Relaxed crystal structures

RhRu2O6 (P42/mnm), relaxed in r2SCAN:
{"group": "P4_2/mnm", "cell": {"a": 4.493, "c": 9.302}, "sites": [["Rh", "2a", 0, 0, 0], ["Ru", "4e", 0, 0, 0.3338], ["O", "4f", 0.3101, 0.3101, 0], ["O", "8j", 0.3042, 0.3042, 0.3314]]}

RhRu2O6 (Pbcn), relaxed in r2SCAN:
{"group": "Pbcn", "cell": {"a": 13.043, "b": 5.584, "c": 5.115}, "sites": [["Rh", "4c", 0, 0.1436, 0.25], ["Ru", "8d", 0.3351, 0.1462, 0.2534], ["O", "8d", 0.088, 0.3894, 0.4275], ["O", "8d", 0.4189, 0.3861, 0.4189], ["O", "8d", 0.7549, 0.384, 0.4139]]}

RhRu2O6 (C2/m), relaxed in r2SCAN:
{"group": "C2/m", "cell": {"a": 5.037, "b": 8.235, "c": 4.451, "beta": 90.48}, "sites": [["Rh", "2a", 0, 0, 0], ["Ru", "4h", 0, 0.3442, 0.5], ["O", "4i", 0.3375, 0, 0.772], ["O", "8j", 0.1683, 0.1696, 0.2643]]}

RhRu2O6 (C2/m), no spin, relaxed in r2SCAN:
{"group": "C2/m", "cell": {"a": 5.064, "b": 8.216, "c": 4.404, "beta": 90.64}, "sites": [["Rh", "2a", 0, 0, 0], ["Ru", "4h", 0, 0.3469, 0.5], ["O", "4i", 0.3378, 0, 0.7767], ["O", "8j", 0.1684, 0.171, 0.2647]]}

RhRu2O6 (Pnnm), relaxed in r2SCAN:
{"group": "Pnnm", "cell": {"a": 13.479, "b": 4.489, "c": 3.103}, "sites": [["Rh", "2a", 0, 0, 0], ["Ru", "4g", 0.3343, 0.0033, 0], ["O", "4g", 0.1033, 0.3125, 0], ["O", "4g", 0.4341, 0.3065, 0], ["O", "4g", 0.7687, 0.2987, 0]]}

RhRu2O6 (P21/c), relaxed in r2SCAN:
{"group": "P2_1/c", "cell": {"a": 7.658, "b": 4.492, "c": 5.467, "beta": 91.3}, "sites": [["Rh", "2a", 0, 0, 0], ["Ru", "4e", 0.3316, 0.0006, 0.3331], ["O", "4e", 0.1039, 0.3082, 0.7956], ["O", "4e", 0.4353, 0.3039, 0.1313], ["O", "4e", 0.7668, 0.304, 0.461]]}

RhRu2O6 (C2/m), relaxed in r2SCAN:
{"group": "C2/m", "cell": {"a": 8.872, "b": 6.346, "c": 7.067, "beta": 109.67}, "sites": [["Rh", "2a", 0, 0, 0], ["Rh", "2c", 0, 0, 0.5], ["Ru", "4i", 0.3328, 0, 0.3334], ["Ru", "4i", 0.3327, 0, 0.8331], ["O", "4i", 0.1039, 0, 0.7957], ["O", "4i", 0.435, 0, 0.1297], ["O", "4i", 0.7674, 0, 0.4629], ["O", "4h", 0, 0.3109, 0.5], ["O", "8j", 0.3316, 0.3029, 0.8307]]}

RhRu2O6 (Cmmm), relaxed in r2SCAN:
{"group": "Cmmm", "cell": {"a": 6.378, "b": 6.33, "c": 9.304}, "sites": [["Ru", "2a", 0, 0, 0], ["Rh", "4k", 0, 0, 0.3335], ["Ru", "2c", 0.5, 0, 0.5], ["Ru", "4l", 0, 0.5, 0.1678], ["O", "4g", 0.3053, 0, 0], ["O", "8o", 0.3099, 0, 0.3331], ["O", "4j", 0, 0.1986, 0.5], ["O", "8n", 0, 0.1957, 0.1648]]}

PdO2 (P42/mnm), no spin, relaxed in r2SCAN:
{"group": "P4_2/mnm", "cell": {"a": 4.52, "c": 3.141}, "sites": [["Pd", "2a", 0, 0, 0], ["O", "4f", 0.3082, 0.3082, 0]]}

PdO2 (Pbcn), no spin, relaxed in r2SCAN:
{"group": "Pbcn", "cell": {"a": 4.495, "b": 5.485, "c": 5.086}, "sites": [["Pd", "4c", 0, 0.1477, 0.25], ["O", "8d", 0.2487, 0.0993, 0.9297]]}
